Relaxed structures: P42/nmc HfO2(100) on F-43m ZnS(100)

3 cells of HfO2(100) on 4 of ZnS(100), with [001] along [001]; the film is strained by +4.2% and +0.4% in the plane and −0.9% along its normal. The learned potential PET-MAD placed the film on the substrate, for up to three pairs of terminations. DFT then relaxed up to 6 Å on each side of the interface, with the rest of the substrate held and the rest of the film rigid, and the same atoms of each slab alone.

The strained slab of P42/nmc HfO2(100) alone (33 Hf and 66 O atoms), relaxed in r2SCAN+rVV10:
99
Lattice="3.7975 3.7975 0 -7.595 7.595 0 0 0 32" pbc="T T F"
O -0.149 4.872 7.045
O -2.68 7.403 7.045
O -5.212 9.935 7.045
O -2.197 2.822 7.105
O -4.729 5.354 7.105
O -7.261 7.886 7.105
Hf 1.919 4.407 7.401
Hf -0.613 6.939 7.401
Hf -3.144 9.471 7.401
Hf -1.195 3.825 8.578
Hf -3.726 6.357 8.578
Hf -6.258 8.889 8.578
O 0.897 3.386 8.835
O -1.634 5.918 8.835
O -4.166 8.45 8.835
O -0.94 1.549 8.912
O -3.471 4.08 8.912
O -6.003 6.612 8.912
O -1.507 3.511 10.651
O -4.039 6.043 10.651
O -6.57 8.574 10.651
Hf 2.333 4.828 10.834
O 0.405 5.43 10.819
Hf -0.199 7.359 10.834
O -2.126 7.961 10.819
Hf -2.73 9.891 10.834
O -4.658 10.493 10.819
O -0.681 1.81 12.47
O 1.216 3.707 12.47
O -3.213 4.342 12.47
Hf -0.764 4.258 12.47
O -1.315 6.239 12.47
Hf -3.296 6.79 12.47
O -5.744 6.874 12.47
O -3.847 8.771 12.47
Hf -5.828 9.321 12.47
O -1.487 3.525 14.235
Hf 2.39 4.878 14.237
O 0.41 5.428 14.235
O -4.019 6.056 14.235
Hf -0.142 7.41 14.237
O -2.121 7.959 14.235
O -6.551 8.588 14.235
Hf -2.673 9.941 14.237
O -4.653 10.491 14.235
O -0.681 1.81 16.001
O 1.216 3.707 16.001
O -3.213 4.342 16.001
Hf -0.764 4.258 16.001
O -1.315 6.239 16.001
Hf -3.296 6.79 16.001
O -5.744 6.874 16.001
O -3.847 8.771 16.001
Hf -5.828 9.321 16.001
O -1.487 3.525 17.766
Hf 2.39 4.878 17.768
O 0.41 5.428 17.766
O -4.019 6.056 17.766
Hf -0.142 7.41 17.768
O -2.121 7.959 17.766
O -6.551 8.588 17.766
Hf -2.673 9.941 17.768
O -4.653 10.491 17.766
O -0.681 1.81 19.532
O 1.216 3.707 19.532
O -3.213 4.342 19.532
Hf -0.764 4.258 19.532
O -1.315 6.239 19.532
Hf -3.296 6.79 19.532
O -5.744 6.874 19.532
O -3.847 8.771 19.532
Hf -5.828 9.321 19.532
Hf 2.333 4.832 21.169
O 0.409 5.436 21.181
Hf -0.199 7.364 21.169
O -2.122 7.968 21.181
Hf -2.731 9.895 21.169
O -4.654 10.499 21.181
O -1.496 3.517 21.352
O -4.028 6.049 21.352
O -6.559 8.581 21.352
O -0.939 1.548 23.089
O -3.471 4.08 23.089
O -6.003 6.612 23.089
O 0.9 3.388 23.179
O -1.631 5.919 23.179
O -4.163 8.451 23.179
Hf -1.187 3.831 23.431
Hf -3.718 6.362 23.431
Hf -6.25 8.894 23.431
Hf 1.928 4.417 24.614
Hf -0.604 6.949 24.614
Hf -3.136 9.48 24.614
O -2.19 2.829 24.906
O -4.721 5.361 24.906
O -7.253 7.892 24.906
O -0.139 4.878 24.973
O -2.671 7.41 24.973
O -5.203 9.942 24.973

The interface (33 Hf, 66 O, 28 S and 28 Zn atoms), relaxed in r2SCAN+rVV10:
155
Lattice="3.7975 3.7975 0 -7.595 7.595 0 0 0 53.76" pbc="T T F"
S -0.005 1.899 7.139
S -3.802 5.696 7.139
Zn -0.004 0.452 8.748
Zn -0.002 3.349 8.747
Zn -3.801 4.25 8.748
Zn -3.8 7.146 8.747
S -1.902 3.8 10.01
S 1.893 3.801 10.012
S -5.699 7.598 10.01
S -1.905 7.598 10.012
Zn -1.876 5.699 11.364
Zn 1.87 5.699 11.366
Zn -5.673 9.497 11.364
Zn -1.927 9.497 11.366
S -0.003 1.899 12.692
S -3.8 5.696 12.692
S -0.003 5.697 12.721
S -3.8 9.494 12.721
Zn 0 0 14.047
Zn -3.798 3.798 14.047
Zn 0 3.798 14.047
Zn -3.798 7.595 14.047
S -1.899 3.797 15.39
S 1.899 3.797 15.39
S -5.696 7.595 15.39
S -1.899 7.595 15.39
Zn -1.899 1.899 16.732
Zn 1.899 1.899 16.732
Zn -5.696 5.696 16.732
Zn -1.899 5.696 16.732
S 0 1.899 18.075
S -3.798 5.696 18.075
S 0 5.696 18.075
S -3.798 9.494 18.075
Zn 0 0 19.418
Zn -3.798 3.798 19.418
Zn 0 3.798 19.418
Zn -3.798 7.595 19.418
S 1.899 3.795 20.725
S -1.928 3.851 20.774
S -5.669 7.542 20.776
S -1.9 7.599 20.799
Zn 1.834 5.696 22.044
Zn -5.631 9.491 22.051
Zn -1.946 5.734 22.182
Zn -1.869 9.461 22.19
S -0.001 1.896 23.231
S -0.021 5.685 23.483
S -3.788 9.495 23.507
S -3.806 5.707 23.692
Zn -0.224 3.711 24.676
Zn -7.365 7.678 24.682
Zn -3.275 3.744 24.847
Zn -4.349 7.648 24.903
S -1.68 3.045 26.153
S -5.952 8.392 26.186
O -0.922 0.924 28.614
O 0.28 7.29 28.639
O -2.175 9.767 28.634
O 0.8 2.71 28.68
O -1.747 5.25 28.706
O -4.18 7.71 28.692
Hf -1.399 3.017 28.948
Hf -6.463 8.046 28.944
Hf -3.92 5.542 29.049
Hf 1.816 3.688 30.156
Hf -0.717 6.223 30.192
Hf -3.237 8.746 30.19
O 1.371 5.774 30.382
O -3.695 10.821 30.392
O -0.476 3.951 30.487
O -1.143 8.329 30.498
O -5.525 8.981 30.468
O -2.971 6.487 30.55
O 1.501 3.362 32.228
O -3.585 8.453 32.25
O -1.01 5.886 32.253
O -0.384 1.485 32.395
Hf -0.977 3.42 32.416
O -2.909 4.013 32.411
Hf -3.534 5.933 32.438
O -5.453 6.557 32.413
Hf -6.043 8.491 32.411
O -2.103 2.299 34.059
Hf 2.245 4.115 34.059
O -0.203 4.199 34.059
O -4.635 4.83 34.059
Hf -0.287 6.646 34.059
O -2.735 6.731 34.059
O -7.167 7.362 34.059
Hf -2.818 9.178 34.059
O -5.267 9.262 34.059
O -0.378 1.487 35.824
O 1.522 3.382 35.825
Hf -0.93 3.469 35.826
O -2.909 4.019 35.824
O -1.01 5.913 35.825
Hf -3.462 6.001 35.826
O -5.441 6.55 35.824
O -3.541 8.445 35.825
Hf -5.993 8.532 35.826
O -2.103 2.299 37.59
Hf 2.245 4.115 37.59
O -0.203 4.199 37.59
O -4.635 4.83 37.59
Hf -0.287 6.646 37.59
O -2.735 6.731 37.59
O -7.167 7.362 37.59
Hf -2.818 9.178 37.59
O -5.267 9.262 37.59
O -0.378 1.487 39.355
O 1.522 3.382 39.356
Hf -0.93 3.469 39.357
O -2.909 4.019 39.355
O -1.01 5.913 39.356
Hf -3.462 6.001 39.357
O -5.441 6.55 39.355
O -3.541 8.445 39.356
Hf -5.993 8.532 39.357
O -2.103 2.299 41.121
Hf 2.245 4.115 41.121
O -0.203 4.199 41.122
O -4.635 4.83 41.121
Hf -0.287 6.646 41.121
O -2.735 6.731 41.122
O -7.167 7.362 41.121
Hf -2.818 9.178 41.121
O -5.267 9.262 41.122
O -0.379 1.495 42.77
Hf -0.987 3.423 42.758
O -2.911 4.027 42.77
Hf -3.519 5.955 42.758
O -5.442 6.558 42.77
Hf -6.05 8.486 42.758
O 1.513 3.374 42.941
O -1.018 5.906 42.941
O -3.55 8.437 42.941
O -0.462 3.937 44.678
O -2.993 6.468 44.678
O -5.525 9 44.678
O 1.378 5.776 44.769
O -1.154 8.308 44.769
O -3.685 10.839 44.769
Hf 1.823 3.687 45.021
Hf -0.709 6.219 45.021
Hf -3.241 8.751 45.021
Hf -1.392 3.008 46.203
Hf -3.924 5.54 46.203
Hf -6.455 8.071 46.203
O 0.82 2.686 46.495
O -1.712 5.218 46.495
O -4.244 7.749 46.495
O -0.928 0.938 46.562
O -3.459 3.469 46.562
O -5.991 6.001 46.562
